Relaxed structures: Sr5Cu2O8

One point defect at a time was put into Sr5Cu2O8: Sr vacancy (site 1 of 2); Sr vacancy (site 2 of 2); N interstitial. The perfect cell has 45 atoms. Its lattice was held, and the atoms relaxed.

Sr5Cu2O8 (I4/mmm), relaxed in r2SCAN:
{"group": "I4/mmm", "cell": {"a": 8.068, "c": 6.519}, "sites": [["Cu", "4d", 0, 0.5, 0.25], ["O", "16n", 0, 0.269, 0.2345], ["Sr", "2a", 0, 0, 0], ["Sr", "8h", 0.2239, 0.2239, 0.5]]}

Sr5Cu2O8 (I4/mmm), relaxed in PBEsol:
{"group": "I4/mmm", "cell": {"a": 8.015, "c": 6.473}, "sites": [["Cu", "4d", 0, 0.5, 0.25], ["O", "16n", 0, 0.2677, 0.2344], ["Sr", "2a", 0, 0, 0], ["Sr", "8h", 0.2237, 0.2237, 0.5]]}

Sr5Cu2O8 (I4/mmm), relaxed in r2SCAN+D4:
{"group": "I4/mmm", "cell": {"a": 8.048, "c": 6.499}, "sites": [["Cu", "4d", 0, 0.5, 0.25], ["O", "16n", 0, 0.2687, 0.2344], ["Sr", "2a", 0, 0, 0], ["Sr", "8h", 0.2239, 0.2239, 0.5]]}

A neutral Sr vacancy (site 1 of 2) in Sr5Cu2O8 (I4/mmm), 45-atom cell, spin-polarized, relaxed in r2SCAN:
{"group": "I4/mmm", "cell": {"a": 8.068, "c": 19.556}, "sites": [["Cu", "4d", 0, 0.5, 0.25], ["Cu", "8g", 0, 0.5, 0.0861], ["O", "16n", 0, 0.27, 0.257], ["O", "16n", 0, 0.2709, 0.4126], ["O", "16n", 0, 0.2749, 0.0837], ["Sr", "4e", 0, 0, 0.3476], ["Sr", "8h", 0.248, 0.248, 0], ["Sr", "16m", 0.2231, 0.2231, 0.169]]}

A neutral Sr vacancy (site 1 of 2) in Sr5Cu2O8 (I4/mmm), 45-atom cell, spin-polarized, relaxed in PBEsol:
{"group": "I4/mmm", "cell": {"a": 8.015, "c": 19.42}, "sites": [["Cu", "4d", 0, 0.5, 0.25], ["Cu", "8g", 0, 0.5, 0.0862], ["O", "16n", 0, 0.2688, 0.257], ["O", "16n", 0, 0.2696, 0.4125], ["O", "16n", 0, 0.2734, 0.0835], ["Sr", "4e", 0, 0, 0.3481], ["Sr", "8h", 0.2484, 0.2484, 0], ["Sr", "16m", 0.2232, 0.2232, 0.1687]]}

A neutral Sr vacancy (site 1 of 2) in Sr5Cu2O8 (I4/mmm), 45-atom cell, spin-polarized, relaxed in r2SCAN+D4:
{"group": "I4/mmm", "cell": {"a": 8.048, "c": 19.496}, "sites": [["Cu", "4d", 0, 0.5, 0.25], ["Cu", "8g", 0, 0.5, 0.086], ["O", "16n", 0, 0.2696, 0.2571], ["O", "16n", 0, 0.2707, 0.4126], ["O", "16n", 0, 0.2745, 0.0836], ["Sr", "4e", 0, 0, 0.3469], ["Sr", "8h", 0.2482, 0.2482, 0], ["Sr", "16m", 0.2231, 0.2231, 0.169]]}

A neutral Sr vacancy (site 2 of 2) in Sr5Cu2O8 (I4/mmm), 45-atom cell, spin-polarized, relaxed in r2SCAN:
{"group": "Fmm2", "cell": {"a": 11.41, "b": 19.556, "c": 11.41}, "sites": [["Cu", "8b", 0.25, 0.25, 0.2491], ["Cu", "16e", 0.2485, 0.085, 0.2538], ["O", "16e", 0.1316, 0.088, 0.3665], ["O", "16e", 0.1344, 0.2444, 0.3638], ["O", "16e", 0.1346, 0.2447, 0.6339], ["O", "16e", 0.1374, 0.08, 0.1363], ["O", "16e", 0.139, 0.0947, 0.6386], ["O", "16e", 0.1414, 0.0818, 0.8706], ["Sr", "4a", 0, 0, 0.2599], ["Sr", "4a", 0, 0, 0.945], ["Sr", "8c", 0, 0.16, 0.7745], ["Sr", "8c", 0, 0.1657, 0.4993], ["Sr", "8c", 0, 0.1691, 0.2239], ["Sr", "8d", 0.2156, 0, 0.5119], ["Sr", "16e", 0.2235, 0.1684, 0.0001]]}

A neutral Sr vacancy (site 2 of 2) in Sr5Cu2O8 (I4/mmm), 45-atom cell, spin-polarized, relaxed in PBEsol:
{"group": "Fmm2", "cell": {"a": 11.335, "b": 19.42, "c": 11.335}, "sites": [["Cu", "8b", 0.25, 0.25, 0.2494], ["Cu", "16e", 0.2483, 0.0853, 0.2529], ["O", "16e", 0.131, 0.0881, 0.367], ["O", "16e", 0.1338, 0.2443, 0.3645], ["O", "16e", 0.134, 0.2449, 0.6337], ["O", "16e", 0.1358, 0.0798, 0.1355], ["O", "16e", 0.1388, 0.0954, 0.6372], ["O", "16e", 0.1411, 0.0816, 0.8709], ["Sr", "4a", 0, 0, 0.2598], ["Sr", "4a", 0, 0, 0.9458], ["Sr", "8c", 0, 0.1593, 0.7743], ["Sr", "8c", 0, 0.1646, 0.4999], ["Sr", "8c", 0, 0.169, 0.2242], ["Sr", "8d", 0.215, 0, 0.5127], ["Sr", "16e", 0.2233, 0.168, 0.0007]]}

A neutral Sr vacancy (site 2 of 2) in Sr5Cu2O8 (I4/mmm), 45-atom cell, spin-polarized, relaxed in r2SCAN+D4:
{"group": "Fmm2", "cell": {"a": 11.382, "b": 19.496, "c": 11.382}, "sites": [["Cu", "8b", 0.25, 0.25, 0.249], ["Cu", "16e", 0.2486, 0.0848, 0.2537], ["O", "16e", 0.1315, 0.0881, 0.3665], ["O", "16e", 0.1342, 0.2444, 0.3639], ["O", "16e", 0.1344, 0.2446, 0.6336], ["O", "16e", 0.1373, 0.0798, 0.136], ["O", "16e", 0.1387, 0.0945, 0.6385], ["O", "16e", 0.1413, 0.0816, 0.8708], ["Sr", "4a", 0, 0, 0.2603], ["Sr", "4a", 0, 0, 0.9472], ["Sr", "8c", 0, 0.1598, 0.7746], ["Sr", "8c", 0, 0.1661, 0.4994], ["Sr", "8c", 0, 0.169, 0.2238], ["Sr", "8d", 0.2153, 0, 0.5116], ["Sr", "16e", 0.2235, 0.1683, 0]]}

A neutral N interstitial in Sr5Cu2O8 (I4/mmm), 45-atom cell, spin-polarized, relaxed in r2SCAN:
46
Lattice="0 8.0679 0 8.0679 0 0 4.0339 -4.0339 -9.7779" pbc="T T T"
Sr 9.733 -1.665 -9.758
Sr 11.96 -3.893 -9.68
N 7.537 0.531 -8.668
O 4.093 -1.809 -8.291
O 4.04 1.925 -8.313
O 6.143 4.028 -8.313
O 9.877 3.975 -8.291
Cu 3.916 0.061 -8.234
Cu 8.007 4.152 -8.234
O 6.365 0.139 -8.084
O 7.929 1.702 -8.084
O 8.032 -2.05 -7.966
O 10.118 0.036 -7.966
Sr 5.858 -2.247 -6.565
Sr 10.316 -2.248 -6.612
Sr 10.315 2.21 -6.565
Sr 5.805 2.263 -6.54
Sr 8.151 -0.083 -6.176
O 5.877 0.014 -5.051
O 8.054 2.191 -5.051
O 2.177 0.017 -4.942
Cu 4.026 0.011 -4.907
Cu 8.057 4.042 -4.907
O 8.051 5.89 -4.942
O 4.023 -1.854 -4.826
O 4.022 1.88 -4.818
O 6.188 4.046 -4.818
O 9.921 4.045 -4.826
Sr 6.231 1.837 -3.264
Sr 1.779 1.86 -3.279
Sr 4.011 4.057 -3.268
Sr 1.801 6.267 -3.315
Sr 6.208 6.289 -3.279
O 4 1.924 -1.774
O 1.797 4.081 -1.764
O 6.144 4.067 -1.774
O 3.987 6.271 -1.764
Cu 3.997 0.059 -1.673
Cu 8.009 4.071 -1.673
O 5.851 0.049 -1.563
O 2.131 0.073 -1.604
O 8.019 2.217 -1.563
O 7.995 5.936 -1.604
Sr 2.01 6.058 -0.195
Sr 2.212 2.271 -0.053
Sr 5.797 5.856 -0.053

A neutral N interstitial in Sr5Cu2O8 (I4/mmm), 45-atom cell, spin-polarized, relaxed in PBEsol:
46
Lattice="0 8.0149 0 8.0149 0 0 4.0075 -4.0075 -9.7101" pbc="T T T"
Sr 11.877 -3.862 -9.661
N 7.479 0.536 -8.575
O 4.018 1.919 -8.25
O 6.096 3.997 -8.25
O 4.073 -1.792 -8.241
Cu 3.914 0.07 -8.194
O 9.807 3.942 -8.241
Cu 7.945 4.101 -8.194
O 6.327 0.129 -7.99
O 7.886 1.688 -7.99
O 7.984 -2.043 -7.942
O 10.058 0.031 -7.942
Sr 10.247 -2.233 -6.573
Sr 5.818 -2.233 -6.51
Sr 10.248 2.197 -6.51
Sr 5.762 2.253 -6.469
Sr 8.091 -0.076 -6.088
O 5.854 0.015 -5.01
O 8 2.161 -5.01
O 2.15 0.018 -4.914
Cu 4 0.011 -4.873
Cu 8.004 4.015 -4.873
O 7.997 5.865 -4.914
O 3.995 -1.859 -4.8
O 3.992 1.886 -4.785
O 6.129 4.022 -4.785
O 9.874 4.02 -4.8
Sr 1.767 1.848 -3.255
Sr 3.984 4.031 -3.254
Sr 1.79 6.225 -3.297
Sr 6.167 6.248 -3.255
Sr 6.19 1.825 -3.237
O 3.972 1.925 -1.763
O 6.089 4.043 -1.763
Cu 3.969 0.058 -1.658
Cu 7.957 4.046 -1.658
O 1.802 4.057 -1.747
O 3.958 6.213 -1.747
O 5.829 0.048 -1.551
O 2.096 0.072 -1.586
O 7.967 2.186 -1.551
O 7.943 5.919 -1.586
Sr 2.001 6.014 -0.202
Sr 2.198 2.26 -0.064
Sr 5.754 5.817 -0.064
Sr 5.666 2.349 0

A neutral N interstitial in Sr5Cu2O8 (I4/mmm), 45-atom cell, spin-polarized, relaxed in r2SCAN+D4:
46
Lattice="0 8.0483 0 8.0483 0 0 4.0242 -4.0242 -9.7479" pbc="T T T"
Sr 11.933 -3.884 -9.657
Sr 9.711 -1.662 -9.727
N 7.521 0.528 -8.642
O 4.083 -1.807 -8.267
O 4.031 1.923 -8.289
O 6.126 4.018 -8.289
O 9.856 3.965 -8.267
Cu 3.911 0.061 -8.209
Cu 7.988 4.138 -8.209
O 6.348 0.138 -8.058
O 7.91 1.7 -8.058
O 8.013 -2.045 -7.941
O 10.093 0.035 -7.941
Sr 10.291 -2.243 -6.592
Sr 5.842 -2.241 -6.546
Sr 10.289 2.206 -6.546
Sr 5.79 2.258 -6.52
Sr 8.131 -0.083 -6.156
O 5.864 0.015 -5.037
O 8.034 2.184 -5.037
O 2.17 0.017 -4.927
Cu 4.016 0.012 -4.893
Cu 8.037 4.033 -4.893
O 8.031 5.878 -4.927
O 4.013 -1.851 -4.811
O 4.012 1.878 -4.802
O 6.17 4.037 -4.802
O 9.899 4.036 -4.811
Sr 6.215 1.833 -3.255
Sr 1.774 1.857 -3.27
Sr 4 4.048 -3.256
Sr 1.797 6.251 -3.304
Sr 6.192 6.274 -3.27
O 3.991 1.921 -1.769
O 1.795 4.071 -1.758
O 6.128 4.057 -1.769
O 3.977 6.253 -1.758
Cu 3.987 0.059 -1.667
Cu 7.99 4.061 -1.667
O 5.838 0.049 -1.558
O 2.124 0.073 -1.598
O 7.999 2.21 -1.558
O 7.975 5.925 -1.598
Sr 2.005 6.044 -0.193
Sr 2.207 2.264 -0.052
Sr 5.784 5.841 -0.052
